Relaxed structures from a DFT study of interstitial C at the coincidence interface of RuAl(110) with N-terminated TiN(111)

They can include metastable forms and reference structures, such as a clean host or a free molecule. Learned potentials proposed many of the starting structures, and made any amorphous part.

A slab (Al78CN84Ru78Ti63), relaxed in r2SCAN with the first 68 atoms held:
304
Lattice="-2.9827 8.4365 0 -17.8964 -4.2182 0 0 0 32.23" pbc="T T F"
Ti -1.321 0.802 12.336
Ti -6.276 -0.769 12.412
Ti -9.238 -0.168 12.442
Ti -15.205 1.019 12.412
Ti -4.257 1.421 12.355
Ti -18.213 1.636 12.414
Ti -8.235 4.855 12.425
Ti -11.225 5.445 12.398
Ti -3.301 6.458 12.401
Ti -11.24 -2.417 12.469
Ti -17.233 -1.185 12.519
Ti -12.188 0.432 12.473
Ti -7.21 2.055 12.483
Ti -10.185 2.658 12.524
Ti -13.209 3.204 12.53
Ti -16.2 3.789 12.487
Ti -5.223 4.242 12.515
Ti -19.212 4.401 12.464
Ti -6.272 7.06 12.455
Ti -14.247 -1.791 12.582
Ti -2.273 3.633 12.556
N -3.921 3.05 13.396
N -17.866 3.3 13.392
N -6.909 3.782 13.394
N -1.998 5.39 13.387
N -2.969 8.17 13.4
N -2.942 0.342 13.499
N -0.981 2.365 13.473
N -14.887 2.618 13.476
N -9.933 4.431 13.505
N -4.916 5.973 13.455
N -12.853 -2.908 13.636
N -15.898 -2.361 13.563
N -10.828 -0.698 13.597
N -16.986 0.495 13.564
N -5.899 0.877 13.577
N -8.864 1.602 13.601
N -11.845 2.06 13.577
N -12.892 4.904 13.593
N -7.933 -1.406 13.687
N -13.88 -0.031 13.684
N -7.905 6.545 13.69
Ru -12.301 -0.96 15.003
Ru -15.267 -0.964 15.062
Ru -9.402 -0.799 15.101
Ru -6.415 -0.804 15.058
Al -1.974 1.276 15.077
Ru -9.4 3.31 15.141
Ru -12.399 3.364 15.148
Al -10.833 5.459 15.139
Al -16.813 -3.007 15.232
Ru -18.279 -0.886 15.155
Al -13.861 1.266 15.199
Al -10.934 1.277 15.225
Ru -6.46 3.392 15.242
Ru -6.472 7.604 15.171
Al -13.825 -3.034 15.338
Al -16.813 1.253 15.299
Al -7.927 1.266 15.298
Al -4.974 1.277 15.258
Ru -18.278 3.332 15.291
Ru -3.528 3.348 15.3
Ru -15.349 3.351 15.258
Al -13.794 5.417 15.286
Al -1.943 5.439 15.27
Al -7.901 5.463 15.307
Al -4.966 5.511 15.307
Ru -3.383 7.598 15.253
C -9.786 0.352 6.011
N -10.645 -0.516 6.217
N -9.04 1.309 6.263
N -12.866 -2.857 6.549
N -15.863 -2.294 6.524
N -2.941 0.305 6.492
N -16.857 0.521 6.528
N -5.952 0.878 6.539
N -0.952 2.526 6.507
N -3.953 3.112 6.508
N -17.849 3.338 6.518
N -6.967 3.676 6.521
N -9.891 4.262 6.535
N -1.949 5.333 6.506
N -4.937 5.92 6.5
N -7.906 6.511 6.501
N -2.939 8.148 6.498
N -7.896 -1.334 6.583
N -13.867 -0.095 6.562
N -14.872 2.743 6.55
N -12.878 4.957 6.569
N -11.889 2.086 6.661
Ti -4.589 7.624 7.243
Ti -14.554 -3.411 7.298
Ti -17.525 -2.808 7.265
Ti -15.561 -0.601 7.303
Ti -4.563 -0.229 7.265
Ti -18.523 0.006 7.273
Ti -2.604 2.008 7.254
Ti -16.545 2.22 7.291
Ti -5.581 2.596 7.29
Ti -19.514 2.813 7.256
Ti -8.562 3.231 7.343
Ti -11.564 3.818 7.334
Ti -14.553 4.438 7.333
Ti -3.602 4.815 7.268
Ti -6.574 5.4 7.269
Ti -9.52 5.975 7.299
Ti -9.459 -1.898 7.447
Ti -12.667 -1.222 7.406
Ti -13.608 1.621 7.35
Ti -7.444 0.299 7.451
Ti -10.757 1.099 7.758
N -11.224 -2.358 8.811
N -14.179 -1.778 8.79
N -17.176 -1.178 8.809
N -6.273 -0.787 8.775
N -9.273 -0.162 8.83
N -1.291 0.829 8.778
N -15.193 1.027 8.834
N -4.284 1.426 8.785
N -18.175 1.63 8.806
N -7.301 2.008 8.784
N -10.247 2.645 8.845
N -2.275 3.643 8.784
N -16.188 3.852 8.824
N -5.284 4.231 8.777
N -19.171 4.449 8.796
N -8.274 4.81 8.759
N -11.247 5.435 8.8
N -3.274 6.447 8.781
N -6.278 7.045 8.771
N -12.239 0.411 8.854
N -13.228 3.24 8.866
Ti -2.958 0.282 9.881
Ti -16.837 0.493 9.944
Ti -0.96 2.508 9.916
Ti -3.944 3.099 9.932
Ti -17.834 3.298 9.938
Ti -1.946 5.313 9.924
Ti -4.969 5.916 9.931
Ti -7.962 6.529 9.933
Ti -2.916 8.119 9.874
Ti -12.864 -2.918 10.015
Ti -15.838 -2.303 9.967
Ti -7.949 -1.31 10.019
Ti -10.852 -0.751 10.043
Ti -13.826 -0.117 10.003
Ti -5.932 0.895 9.969
Ti -8.875 1.481 10.046
Ti -14.883 2.71 9.972
Ti -6.91 3.699 9.96
Ti -9.932 4.312 9.954
Ti -12.921 4.922 10.003
Ti -11.936 2.111 10.07
N -17.513 -2.853 11.121
N -2.612 1.967 11.116
N -19.526 2.789 11.115
N -3.612 4.774 11.127
N -6.594 5.399 11.137
N -4.623 7.587 11.102
N -9.573 -1.855 11.229
N -15.54 -0.676 11.228
N -4.607 -0.266 11.158
N -18.521 -0.065 11.165
N -7.575 0.369 11.224
N -10.568 0.977 11.245
N -13.566 1.551 11.236
N -16.539 2.16 11.171
N -5.598 2.585 11.156
N -8.588 3.193 11.188
N -11.574 3.776 11.225
N -14.539 4.354 11.225
N -17.508 4.997 11.187
N -9.565 5.99 11.166
N -12.562 -1.256 11.258
Ru -12.371 1.203 17.229
Ru -0.471 1.229 17.234
Ru -3.415 1.26 17.249
Ru -9.419 5.468 17.227
Ru -15.367 -2.991 17.287
Al -16.831 -0.887 17.312
Al -13.864 -0.891 17.31
Al -10.89 -0.875 17.329
Al -7.873 -0.868 17.347
Al -4.925 -0.862 17.341
Ru -18.328 1.231 17.277
Ru -15.32 1.202 17.251
Ru -9.407 1.204 17.278
Ru -6.418 1.233 17.291
Al -13.823 3.343 17.314
Al -10.877 3.336 17.273
Al -7.937 3.34 17.342
Al -1.893 3.351 17.334
Ru -3.436 5.45 17.285
Ru -15.323 5.471 17.3
Ru -12.342 5.485 17.254
Ru -6.437 5.462 17.318
Al -4.967 7.564 17.326
Al -19.857 3.338 17.374
Al -16.819 3.34 17.385
Al -4.947 3.354 17.416
Al -16.866 -2.987 19.391
Al -13.862 -2.988 19.412
Ru -18.332 -0.875 19.416
Ru -15.354 -0.878 19.405
Ru -12.373 -0.875 19.415
Ru -9.391 -0.875 19.427
Ru -6.406 -0.869 19.426
Al -16.834 1.237 19.396
Al -13.853 1.233 19.395
Al -10.891 1.231 19.4
Al -7.911 1.234 19.416
Al -4.907 1.243 19.404
Al -1.935 1.238 19.39
Ru -18.34 3.348 19.435
Ru -15.335 3.344 19.418
Ru -12.359 3.341 19.387
Ru -9.408 3.341 19.403
Ru -6.431 3.339 19.446
Ru -3.414 3.344 19.438
Al -4.923 5.45 19.418
Al -13.84 5.451 19.413
Al -10.877 5.455 19.404
Al -7.927 5.452 19.407
Al -1.934 5.458 19.41
Ru -6.414 7.567 19.427
Ru -3.444 7.567 19.426
Ru -15.36 -2.984 21.525
Al -16.843 -0.874 21.523
Al -13.866 -0.877 21.522
Al -10.883 -0.876 21.527
Al -7.9 -0.871 21.531
Al -4.918 -0.869 21.535
Ru -18.333 1.236 21.525
Ru -15.351 1.235 21.522
Ru -12.372 1.232 21.526
Ru -9.397 1.234 21.53
Ru -6.41 1.237 21.534
Ru -3.423 1.241 21.53
Ru -0.445 1.237 21.526
Al -19.835 3.343 21.524
Al -16.839 3.345 21.519
Al -13.85 3.343 21.513
Al -10.886 3.344 21.518
Al -7.918 3.345 21.53
Al -4.919 3.347 21.528
Al -1.927 3.349 21.53
Ru -15.351 5.453 21.528
Ru -12.369 5.454 21.531
Ru -9.394 5.457 21.534
Ru -6.417 5.454 21.532
Ru -3.429 5.455 21.532
Al -4.922 7.564 21.534
Al -16.848 -2.982 23.631
Al -13.864 -2.982 23.627
Ru -18.336 -0.873 23.621
Ru -15.355 -0.875 23.619
Ru -12.374 -0.875 23.621
Ru -9.392 -0.873 23.626
Ru -6.41 -0.87 23.628
Al -16.843 1.236 23.629
Al -13.863 1.235 23.63
Al -10.885 1.235 23.635
Al -7.904 1.237 23.635
Al -4.917 1.238 23.636
Al -1.932 1.238 23.636
Ru -18.336 3.345 23.617
Ru -15.352 3.345 23.615
Ru -12.373 3.345 23.618
Ru -9.397 3.345 23.624
Ru -6.412 3.346 23.624
Ru -3.426 3.347 23.623
Al -13.863 5.454 23.633
Al -10.883 5.455 23.639
Al -7.903 5.456 23.639
Al -4.921 5.456 23.634
Al -1.931 5.455 23.629
Ru -6.409 7.567 23.627
Ru -3.425 7.564 23.623
Ru -15.356 -2.982 25.722
Al -16.845 -0.87 25.707
Al -13.866 -0.871 25.707
Al -10.885 -0.873 25.71
Al -7.901 -0.871 25.713
Al -4.917 -0.875 25.713
Ru -18.335 1.239 25.722
Ru -15.354 1.241 25.724
Ru -12.375 1.236 25.728
Ru -9.394 1.236 25.73
Ru -6.407 1.238 25.728
Ru -3.425 1.237 25.729
Ru -0.441 1.237 25.727
Al -19.828 3.345 25.706
Al -16.846 3.347 25.702
Al -13.864 3.348 25.705
Al -10.886 3.346 25.709
Al -7.903 3.345 25.71
Al -4.917 3.346 25.709
Al -1.931 3.347 25.708
Ru -15.359 5.455 25.724
Ru -12.375 5.457 25.73
Ru -9.394 5.454 25.733
Ru -6.408 5.451 25.73
Ru -3.424 5.455 25.724
Al -4.916 7.563 25.71

A slab (Al78CN84Ru78Ti63), relaxed in r2SCAN with the first 68 atoms held:
304
Lattice="-2.9827 8.4365 0 -17.8964 -4.2182 0 0 0 32.23" pbc="T T F"
Ti -1.321 0.802 12.336
Ti -6.276 -0.769 12.412
Ti -9.238 -0.168 12.442
Ti -15.205 1.019 12.412
Ti -4.257 1.421 12.355
Ti -18.213 1.636 12.414
Ti -8.235 4.855 12.425
Ti -11.225 5.445 12.398
Ti -3.301 6.458 12.401
Ti -11.24 -2.417 12.469
Ti -17.233 -1.185 12.519
Ti -12.188 0.432 12.473
Ti -7.21 2.055 12.483
Ti -10.185 2.658 12.524
Ti -13.209 3.204 12.53
Ti -16.2 3.789 12.487
Ti -5.223 4.242 12.515
Ti -19.212 4.401 12.464
Ti -6.272 7.06 12.455
Ti -14.247 -1.791 12.582
Ti -2.273 3.633 12.556
N -3.921 3.05 13.396
N -17.866 3.3 13.392
N -6.909 3.782 13.394
N -1.998 5.39 13.387
N -2.969 8.17 13.4
N -2.942 0.342 13.499
N -0.981 2.365 13.473
N -14.887 2.618 13.476
N -9.933 4.431 13.505
N -4.916 5.973 13.455
N -12.853 -2.908 13.636
N -15.898 -2.361 13.563
N -10.828 -0.698 13.597
N -16.986 0.495 13.564
N -5.899 0.877 13.577
N -8.864 1.602 13.601
N -11.845 2.06 13.577
N -12.892 4.904 13.593
N -7.933 -1.406 13.687
N -13.88 -0.031 13.684
N -7.905 6.545 13.69
Ru -12.301 -0.96 15.003
Ru -15.267 -0.964 15.062
Ru -9.402 -0.799 15.101
Ru -6.415 -0.804 15.058
Al -1.974 1.276 15.077
Ru -9.4 3.31 15.141
Ru -12.399 3.364 15.148
Al -10.833 5.459 15.139
Al -16.813 -3.007 15.232
Ru -18.279 -0.886 15.155
Al -13.861 1.266 15.199
Al -10.934 1.277 15.225
Ru -6.46 3.392 15.242
Ru -6.472 7.604 15.171
Al -13.825 -3.034 15.338
Al -16.813 1.253 15.299
Al -7.927 1.266 15.298
Al -4.974 1.277 15.258
Ru -18.278 3.332 15.291
Ru -3.528 3.348 15.3
Ru -15.349 3.351 15.258
Al -13.794 5.417 15.286
Al -1.943 5.439 15.27
Al -7.901 5.463 15.307
Al -4.966 5.511 15.307
Ru -3.383 7.598 15.253
N -15.861 -2.294 6.54
N -7.932 -1.295 6.541
N -2.956 0.318 6.501
N -16.856 0.515 6.537
N -5.947 0.918 6.521
N -8.925 1.515 6.55
N -0.953 2.53 6.513
N -3.948 3.131 6.51
N -17.85 3.331 6.534
N -6.937 3.725 6.523
N -9.92 4.323 6.541
N -1.95 5.338 6.513
N -4.942 5.938 6.507
N -7.932 6.537 6.518
N -2.943 8.155 6.506
N -12.887 -2.901 6.559
N -10.907 -0.692 6.56
N -13.879 -0.09 6.559
N -11.898 2.114 6.564
N -14.871 2.722 6.559
N -12.898 4.928 6.558
Ti -2.616 2.019 7.248
Ti -4.606 7.64 7.237
Ti -14.541 -3.41 7.305
Ti -17.523 -2.802 7.265
Ti -9.58 -1.808 7.302
Ti -12.554 -1.204 7.317
Ti -15.535 -0.597 7.3
Ti -4.615 -0.195 7.252
Ti -18.522 0.009 7.27
Ti -7.595 0.403 7.294
Ti -10.569 1.003 7.322
Ti -13.548 1.606 7.317
Ti -16.531 2.214 7.29
Ti -5.604 2.619 7.269
Ti -19.515 2.819 7.255
Ti -8.588 3.216 7.294
Ti -11.57 3.814 7.309
Ti -14.549 4.419 7.317
Ti -3.613 4.829 7.263
Ti -6.599 5.424 7.265
Ti -9.584 6.025 7.278
N -17.191 -1.183 8.83
N -6.275 -0.772 8.815
N -9.256 -0.169 8.844
N -1.297 0.829 8.792
N -4.285 1.432 8.798
N -18.18 1.625 8.824
N -7.264 2.035 8.83
N -2.278 3.645 8.799
N -16.194 3.841 8.845
N -5.275 4.246 8.796
N -19.182 4.444 8.815
N -8.261 4.842 8.815
N -11.241 5.442 8.837
N -3.276 6.449 8.797
N -6.273 7.052 8.796
N -11.236 -2.389 8.858
N -14.208 -1.791 8.858
N -12.23 0.419 8.861
N -15.201 1.016 8.852
N -10.243 2.633 8.852
N -13.215 3.233 8.858
Ti -2.967 0.284 9.872
Ti -16.839 0.489 9.937
Ti -5.959 0.899 9.931
Ti -0.97 2.508 9.912
Ti -3.957 3.104 9.932
Ti -17.835 3.294 9.937
Ti -9.91 4.325 9.944
Ti -1.953 5.311 9.923
Ti -4.971 5.921 9.926
Ti -7.962 6.529 9.937
Ti -2.922 8.118 9.873
Ti -12.879 -2.908 9.996
Ti -15.856 -2.313 9.978
Ti -7.937 -1.313 9.962
Ti -10.868 -0.715 9.984
Ti -13.838 -0.126 9.979
Ti -8.911 1.512 9.996
Ti -11.892 2.107 9.994
Ti -14.867 2.702 9.97
Ti -6.925 3.718 9.95
Ti -12.897 4.93 9.97
N -17.523 -2.856 11.131
N -2.616 1.967 11.119
N -19.529 2.787 11.119
N -3.614 4.774 11.133
N -6.596 5.404 11.148
N -4.628 7.589 11.109
N -9.574 -1.839 11.206
N -12.56 -1.254 11.249
N -15.541 -0.675 11.231
N -4.614 -0.253 11.157
N -18.524 -0.067 11.171
N -7.584 0.37 11.21
N -10.566 0.977 11.226
N -13.549 1.544 11.211
N -16.536 2.158 11.172
N -5.601 2.582 11.156
N -8.591 3.195 11.189
N -11.568 3.766 11.205
N -14.53 4.356 11.218
N -17.51 4.993 11.196
N -9.571 6.002 11.164
Ru -12.371 1.21 17.231
Ru -0.469 1.232 17.235
Ru -3.413 1.264 17.249
Ru -9.417 5.472 17.224
Ru -15.368 -2.987 17.285
Al -16.829 -0.882 17.313
Al -13.865 -0.884 17.31
Al -10.893 -0.868 17.331
Al -7.873 -0.862 17.341
Al -4.922 -0.857 17.338
Ru -18.326 1.235 17.28
Ru -15.32 1.208 17.254
Ru -9.409 1.211 17.28
Ru -6.418 1.238 17.291
Al -13.823 3.348 17.318
Al -10.878 3.341 17.276
Al -7.937 3.345 17.344
Al -1.891 3.355 17.334
Ru -15.324 5.476 17.297
Ru -12.342 5.489 17.251
Ru -6.436 5.466 17.317
Ru -3.434 5.453 17.285
Al -4.964 7.568 17.326
Al -19.855 3.341 17.376
Al -16.819 3.344 17.388
Al -4.946 3.358 17.415
Al -16.863 -2.98 19.394
Al -13.875 -2.978 19.396
Ru -18.329 -0.868 19.416
Ru -15.356 -0.867 19.407
Ru -12.381 -0.863 19.412
Ru -9.388 -0.865 19.419
Ru -6.401 -0.86 19.418
Al -16.825 1.244 19.409
Al -13.853 1.244 19.409
Al -10.901 1.239 19.416
Al -7.913 1.24 19.416
Al -4.903 1.249 19.4
Al -1.93 1.244 19.391
Ru -9.408 3.345 19.407
Ru -6.431 3.345 19.446
Ru -3.413 3.349 19.436
Ru -18.339 3.351 19.442
Ru -15.336 3.353 19.424
Ru -12.36 3.35 19.394
Al -13.843 5.464 19.404
Al -10.864 5.463 19.383
Al -7.924 5.459 19.405
Al -4.922 5.455 19.417
Al -1.931 5.462 19.413
Ru -6.409 7.574 19.425
Ru -3.44 7.572 19.43
Ru -15.358 -2.981 21.53
Al -16.836 -0.863 21.522
Al -13.871 -0.858 21.524
Al -7.893 -0.851 21.515
Al -4.916 -0.859 21.526
Al -10.891 -0.833 21.5
Ru -18.327 1.241 21.528
Ru -3.42 1.248 21.527
Ru -0.439 1.243 21.531
Ru -9.398 1.253 21.535
Ru -6.405 1.251 21.525
Al -19.829 3.346 21.534
Al -16.829 3.348 21.537
Al -13.854 3.368 21.521
Al -10.895 3.354 21.531
Al -7.919 3.357 21.535
Al -4.917 3.355 21.527
Al -1.927 3.355 21.525
Ru -15.38 5.462 21.495
Ru -12.341 5.467 21.493
Ru -9.393 5.467 21.529
Ru -6.415 5.463 21.533
Ru -3.428 5.461 21.53
Al -4.918 7.571 21.535
Ru -15.341 1.259 21.562
Ru -12.391 1.266 21.569
Al -13.857 5.679 23.402
Al -16.843 -2.989 23.647
Al -13.866 -2.967 23.623
Ru -18.345 -0.875 23.613
Ru -15.362 -0.879 23.622
Ru -6.404 -0.851 23.615
Ru -12.393 -0.832 23.636
Ru -9.357 -0.817 23.622
Al -19.826 1.245 23.623
Al -16.84 1.236 23.641
Al -1.936 1.237 23.635
Al -7.883 1.276 23.629
Al -4.915 1.251 23.628
Ru -18.31 3.345 23.623
Ru -9.419 3.358 23.625
Ru -6.408 3.365 23.624
Ru -3.425 3.356 23.619
Al -10.873 5.479 23.622
Al -7.912 5.463 23.641
Al -4.918 5.466 23.636
Ru -6.413 7.572 23.622
Ru -3.42 7.567 23.626
Al -13.884 1.228 23.724
Al -10.89 1.259 23.651
Ru -15.288 3.377 23.721
Ru -12.443 3.383 23.72
C -13.855 4.358 24.887
Ru -15.314 -2.984 25.728
Al -16.893 -0.956 25.706
Al -13.875 -0.861 25.734
Al -10.832 -0.906 25.717
Al -7.868 -0.866 25.712
Al -4.927 -0.883 25.708
Ru -18.351 1.204 25.721
Ru -9.362 1.222 25.73
Ru -3.436 1.229 25.725
Ru -0.464 1.203 25.736
Ru -6.396 1.252 25.728
Al -19.808 3.348 25.714
Al -1.946 3.326 25.704
Al -7.908 3.351 25.713
Al -4.909 3.357 25.709
Ru -15.321 5.398 25.711
Ru -12.384 5.397 25.712
Ru -9.421 5.455 25.728
Ru -6.417 5.451 25.731
Ru -3.415 5.459 25.724
Al -4.93 7.546 25.711
Ru -15.47 1.135 25.795
Ru -12.284 1.151 25.793
Al -16.88 3.303 25.755
Al -10.845 3.298 25.759
Al -13.888 2.926 26.288

A slab (Al78CN84Ru78Ti63), relaxed in r2SCAN with the first 68 atoms held:
304
Lattice="-2.9827 8.4365 0 -17.8964 -4.2182 0 0 0 32.23" pbc="T T F"
Ti -1.321 0.802 12.336
Ti -6.276 -0.769 12.412
Ti -9.238 -0.168 12.442
Ti -15.205 1.019 12.412
Ti -4.257 1.421 12.355
Ti -18.213 1.636 12.414
Ti -8.235 4.855 12.425
Ti -11.225 5.445 12.398
Ti -3.301 6.458 12.401
Ti -11.24 -2.417 12.469
Ti -17.233 -1.185 12.519
Ti -12.188 0.432 12.473
Ti -7.21 2.055 12.483
Ti -10.185 2.658 12.524
Ti -13.209 3.204 12.53
Ti -16.2 3.789 12.487
Ti -5.223 4.242 12.515
Ti -19.212 4.401 12.464
Ti -6.272 7.06 12.455
Ti -14.247 -1.791 12.582
Ti -2.273 3.633 12.556
N -3.921 3.05 13.396
N -17.866 3.3 13.392
N -6.909 3.782 13.394
N -1.998 5.39 13.387
N -2.969 8.17 13.4
N -2.942 0.342 13.499
N -0.981 2.365 13.473
N -14.887 2.618 13.476
N -9.933 4.431 13.505
N -4.916 5.973 13.455
N -12.853 -2.908 13.636
N -15.898 -2.361 13.563
N -10.828 -0.698 13.597
N -16.986 0.495 13.564
N -5.899 0.877 13.577
N -8.864 1.602 13.601
N -11.845 2.06 13.577
N -12.892 4.904 13.593
N -7.933 -1.406 13.687
N -13.88 -0.031 13.684
N -7.905 6.545 13.69
Ru -12.301 -0.96 15.003
Ru -15.267 -0.964 15.062
Ru -9.402 -0.799 15.101
Ru -6.415 -0.804 15.058
Al -1.974 1.276 15.077
Ru -9.4 3.31 15.141
Ru -12.399 3.364 15.148
Al -10.833 5.459 15.139
Al -16.813 -3.007 15.232
Ru -18.279 -0.886 15.155
Al -13.861 1.266 15.199
Al -10.934 1.277 15.225
Ru -6.46 3.392 15.242
Ru -6.472 7.604 15.171
Al -13.825 -3.034 15.338
Al -16.813 1.253 15.299
Al -7.927 1.266 15.298
Al -4.974 1.277 15.258
Ru -18.278 3.332 15.291
Ru -3.528 3.348 15.3
Ru -15.349 3.351 15.258
Al -13.794 5.417 15.286
Al -1.943 5.439 15.27
Al -7.901 5.463 15.307
Al -4.966 5.511 15.307
Ru -3.383 7.598 15.253
C -8.293 4.888 6.232
N -7.265 3.984 6.384
N -9.598 4.44 6.437
N -8.018 6.231 6.438
N -15.858 -2.297 6.535
N -10.917 -0.694 6.544
N -2.997 0.266 6.476
N -16.856 0.509 6.531
N -5.936 0.893 6.498
N -11.871 2.152 6.539
N -0.969 2.51 6.508
N -14.866 2.72 6.544
N -3.979 3.104 6.494
N -17.846 3.325 6.528
N -12.861 4.911 6.542
N -1.943 5.327 6.505
N -4.93 5.916 6.545
N -2.937 8.146 6.498
N -12.88 -2.91 6.553
N -7.948 -1.305 6.58
N -13.875 -0.081 6.551
N -8.928 1.518 6.592
Ti -4.614 -0.254 7.228
Ti -2.618 1.984 7.243
Ti -14.538 -3.415 7.309
Ti -17.512 -2.803 7.269
Ti -9.636 -1.805 7.333
Ti -12.577 -1.211 7.322
Ti -15.531 -0.598 7.302
Ti -18.509 -0.009 7.276
Ti -7.599 0.401 7.321
Ti -10.608 0.981 7.346
Ti -13.547 1.616 7.313
Ti -16.529 2.207 7.293
Ti -5.533 2.546 7.323
Ti -19.498 2.814 7.264
Ti -11.554 3.827 7.274
Ti -14.549 4.409 7.319
Ti -3.558 4.806 7.288
Ti -4.57 7.647 7.253
Ti -6.413 5.435 7.512
Ti -8.616 3.043 7.583
Ti -9.752 6.131 7.561
N -4.321 1.423 8.695
N -11.217 -2.388 8.829
N -14.201 -1.79 8.837
N -17.195 -1.184 8.81
N -6.273 -0.77 8.781
N -9.266 -0.175 8.847
N -12.216 0.427 8.832
N -1.318 0.817 8.761
N -15.192 1.021 8.834
N -18.18 1.625 8.807
N -7.265 2.035 8.783
N -10.239 2.65 8.816
N -13.188 3.24 8.811
N -2.299 3.641 8.768
N -16.181 3.841 8.826
N -5.304 4.223 8.751
N -19.182 4.442 8.799
N -11.226 5.429 8.801
N -3.277 6.446 8.786
N -6.307 7.053 8.751
N -8.262 4.826 8.92
Ti -2.983 0.27 9.866
Ti -16.834 0.485 9.941
Ti -5.985 0.879 9.943
Ti -0.984 2.506 9.917
Ti -3.968 3.108 9.925
Ti -17.828 3.294 9.941
Ti -1.939 5.313 9.929
Ti -2.917 8.118 9.878
Ti -12.874 -2.911 10.001
Ti -15.856 -2.309 9.975
Ti -7.958 -1.303 10.014
Ti -10.877 -0.72 9.994
Ti -13.842 -0.125 9.985
Ti -8.915 1.474 10.042
Ti -11.886 2.108 9.988
Ti -14.856 2.706 9.962
Ti -6.933 3.726 10.017
Ti -9.893 4.32 10.02
Ti -12.871 4.94 9.97
Ti -4.939 5.923 9.968
Ti -7.956 6.506 9.999
N -17.526 -2.856 11.122
N -2.621 1.969 11.108
N -19.528 2.787 11.117
N -3.608 4.767 11.133
N -4.629 7.599 11.111
N -9.589 -1.843 11.221
N -12.557 -1.254 11.245
N -15.538 -0.676 11.225
N -4.616 -0.25 11.159
N -18.526 -0.068 11.164
N -7.591 0.37 11.233
N -10.574 0.972 11.232
N -13.546 1.546 11.204
N -16.529 2.16 11.166
N -5.599 2.576 11.157
N -8.59 3.18 11.213
N -11.57 3.764 11.209
N -14.53 4.357 11.21
N -17.507 4.994 11.189
N -6.586 5.405 11.167
N -9.576 6.003 11.191
Ru -12.37 1.202 17.228
Ru -0.471 1.227 17.234
Ru -3.415 1.258 17.249
Ru -9.419 5.465 17.227
Ru -15.367 -2.993 17.287
Al -16.83 -0.888 17.311
Al -13.864 -0.893 17.309
Al -10.89 -0.877 17.329
Al -7.873 -0.87 17.346
Al -4.925 -0.864 17.341
Ru -18.328 1.229 17.277
Ru -15.32 1.201 17.251
Ru -9.406 1.202 17.277
Ru -6.418 1.231 17.291
Al -13.822 3.341 17.315
Al -10.876 3.335 17.273
Al -7.937 3.338 17.343
Al -1.893 3.349 17.334
Ru -3.436 5.447 17.285
Ru -15.323 5.469 17.3
Ru -12.342 5.483 17.255
Ru -6.437 5.459 17.318
Al -4.967 7.562 17.326
Al -19.857 3.336 17.373
Al -16.819 3.339 17.385
Al -4.946 3.351 17.416
Al -16.867 -2.989 19.392
Al -13.861 -2.99 19.412
Ru -18.332 -0.877 19.416
Ru -15.354 -0.881 19.405
Ru -12.373 -0.878 19.414
Ru -9.391 -0.878 19.427
Ru -6.406 -0.872 19.426
Al -16.835 1.234 19.396
Al -13.852 1.231 19.395
Al -10.891 1.228 19.399
Al -7.911 1.231 19.416
Al -4.907 1.24 19.405
Al -1.935 1.235 19.39
Ru -18.34 3.346 19.435
Ru -15.335 3.342 19.418
Ru -12.359 3.338 19.387
Ru -9.407 3.338 19.404
Ru -6.43 3.336 19.446
Ru -3.414 3.341 19.438
Al -13.84 5.448 19.413
Al -7.926 5.45 19.407
Al -4.923 5.447 19.418
Al -10.876 5.453 19.404
Al -1.933 5.455 19.41
Ru -6.414 7.564 19.427
Ru -3.443 7.564 19.427
Ru -15.36 -2.988 21.525
Al -16.843 -0.878 21.523
Al -13.866 -0.881 21.522
Al -10.883 -0.88 21.526
Al -7.9 -0.876 21.53
Al -4.918 -0.873 21.535
Ru -18.333 1.232 21.525
Ru -15.35 1.231 21.522
Ru -12.372 1.228 21.526
Ru -9.397 1.23 21.53
Ru -6.41 1.233 21.534
Ru -3.423 1.237 21.53
Ru -0.445 1.233 21.526
Al -19.835 3.339 21.525
Al -16.839 3.34 21.519
Al -13.85 3.339 21.514
Al -10.886 3.34 21.518
Al -7.918 3.341 21.531
Al -4.918 3.342 21.529
Al -1.927 3.345 21.53
Ru -15.351 5.449 21.528
Ru -12.369 5.45 21.531
Ru -6.417 5.45 21.532
Ru -9.394 5.452 21.535
Ru -3.428 5.451 21.532
Al -4.922 7.56 21.534
Al -16.848 -2.987 23.631
Al -13.864 -2.987 23.628
Ru -18.336 -0.878 23.622
Ru -15.355 -0.88 23.619
Ru -12.374 -0.88 23.621
Ru -9.392 -0.877 23.625
Ru -6.41 -0.875 23.628
Al -16.843 1.231 23.628
Al -13.863 1.23 23.63
Al -10.885 1.23 23.635
Al -7.904 1.232 23.635
Al -4.917 1.233 23.636
Al -1.932 1.233 23.636
Ru -18.336 3.34 23.618
Ru -15.351 3.34 23.615
Ru -12.373 3.34 23.619
Ru -9.396 3.34 23.624
Ru -6.412 3.341 23.624
Ru -3.426 3.342 23.624
Al -13.863 5.449 23.634
Al -1.931 5.45 23.629
Al -10.883 5.45 23.64
Al -7.903 5.451 23.64
Al -4.92 5.451 23.634
Ru -6.409 7.562 23.627
Ru -3.425 7.559 23.623
Ru -15.356 -2.988 25.723
Al -16.845 -0.876 25.706
Al -13.866 -0.877 25.706
Al -10.885 -0.879 25.71
Al -7.901 -0.878 25.713
Al -4.917 -0.881 25.713
Ru -18.335 1.233 25.722
Ru -15.354 1.235 25.723
Ru -12.375 1.23 25.728
Ru -9.394 1.23 25.73
Ru -6.407 1.231 25.728
Ru -3.425 1.231 25.729
Ru -0.44 1.231 25.727
Al -19.828 3.339 25.706
Al -16.845 3.341 25.703
Al -13.864 3.342 25.705
Al -10.886 3.34 25.71
Al -7.903 3.339 25.71
Al -4.917 3.34 25.709
Al -1.931 3.341 25.708
Ru -15.359 5.449 25.724
Ru -9.394 5.448 25.733
Ru -6.408 5.446 25.73
Ru -3.423 5.449 25.724
Ru -12.375 5.451 25.73
Al -4.916 7.557 25.711
